Relaxed structures: P63/mmc Co(0001) on P63/mmc Zr(0001)

7 cells of Co(0001) on 4 of Zr(0001), with [41-50] along [11-20]; the film is strained by −0.8% and −0.8% in the plane and +0.9% along its normal. The learned potential PET-MAD placed the film on the substrate, for up to three pairs of terminations. DFT then relaxed up to 6 Å on each side of the interface, with the rest of the substrate held and the rest of the film rigid, and the same atoms of each slab alone.

The interface (Co42Zr20), relaxed in r2SCAN+rVV10:
62
Lattice="6.4726 0 0 -3.2363 5.6055 0 0 0 35.84" pbc="T T F"
Zr 1.607 0.934 6.693
Zr 4.843 0.934 6.693
Zr -0.012 3.737 6.693
Zr 3.225 3.737 6.693
Zr 0.001 1.866 9.12
Zr 3.237 1.866 9.12
Zr -1.617 4.669 9.12
Zr 1.619 4.669 9.12
Zr 1.618 0.934 11.728
Zr 4.854 0.934 11.728
Zr 0 3.737 11.728
Zr 3.236 3.737 11.728
Zr -0.003 1.877 14.27
Zr 3.24 1.872 14.274
Zr -1.631 4.671 14.275
Zr 1.612 4.67 14.287
Zr 1.623 0.942 16.782
Zr 4.862 0.967 16.794
Zr -0.033 3.73 16.799
Zr 3.258 3.724 16.811
Co 0.19 1.156 19.029
Co 2.586 1.974 19.041
Co 4.859 2.753 19.049
Co -1.155 5.115 19.036
Co 4.341 0.3 19.158
Co 0.756 3.512 19.169
Co 2.998 4.409 19.193
Co 1.618 0.883 21.007
Co 5.78 0.101 21.113
Co 3.939 1.687 21.065
Co -0.241 2.485 21.069
Co 2.093 3.273 21.116
Co -2.073 4.073 21.073
Co 0.218 4.878 21.104
Co 4.396 0.35 23.142
Co 0.244 1.157 23.135
Co 2.551 1.944 23.134
Co 4.86 2.753 23.144
Co 0.699 3.554 23.142
Co 3.012 4.357 23.143
Co -1.158 5.159 23.132
Co 5.784 0.083 25.115
Co 1.623 0.884 25.115
Co 3.934 1.685 25.115
Co -0.227 2.486 25.115
Co 2.085 3.287 25.115
Co -2.076 4.087 25.115
Co 0.236 4.888 25.115
Co 4.397 0.35 27.134
Co 0.236 1.151 27.134
Co 2.547 1.952 27.134
Co 4.859 2.753 27.134
Co 0.698 3.554 27.134
Co 3.01 4.354 27.134
Co -1.151 5.155 27.134
Co 5.784 0.083 29.153
Co 1.623 0.884 29.153
Co 3.934 1.685 29.153
Co -0.227 2.486 29.153
Co 2.085 3.287 29.153
Co -2.076 4.087 29.153
Co 0.236 4.888 29.153

The strained slab of P63/mmc Co(0001) alone (Co42), relaxed in r2SCAN+rVV10:
42
Lattice="6.4726 0 0 -3.2363 5.6055 0 0 0 24" pbc="T T F"
Co 4.395 0.351 7.023
Co 0.234 1.152 7.023
Co 2.546 1.953 7.023
Co 4.857 2.754 7.023
Co 0.697 3.555 7.023
Co 3.008 4.355 7.023
Co -1.153 5.156 7.023
Co 5.779 0.08 8.957
Co 1.618 0.88 8.957
Co 3.929 1.681 8.957
Co -0.232 2.482 8.957
Co 2.08 3.283 8.957
Co -2.081 4.084 8.957
Co 0.231 4.884 8.957
Co 4.398 0.353 11.03
Co 0.237 1.153 11.03
Co 2.549 1.954 11.03
Co 4.86 2.755 11.03
Co 0.699 3.556 11.03
Co 3.011 4.356 11.03
Co -1.15 5.157 11.03
Co 5.782 0.083 13.009
Co 1.621 0.883 13.009
Co 3.933 1.684 13.009
Co -0.228 2.485 13.009
Co 2.083 3.286 13.009
Co -2.078 4.087 13.009
Co 0.234 4.887 13.009
Co 4.395 0.35 15.029
Co 0.234 1.15 15.029
Co 2.546 1.951 15.029
Co 4.857 2.752 15.029
Co 0.696 3.553 15.029
Co 3.008 4.354 15.029
Co -1.153 5.154 15.029
Co 5.782 0.083 17.048
Co 1.621 0.883 17.048
Co 3.933 1.684 17.048
Co -0.228 2.485 17.048
Co 2.083 3.286 17.048
Co -2.078 4.087 17.048
Co 0.234 4.887 17.048
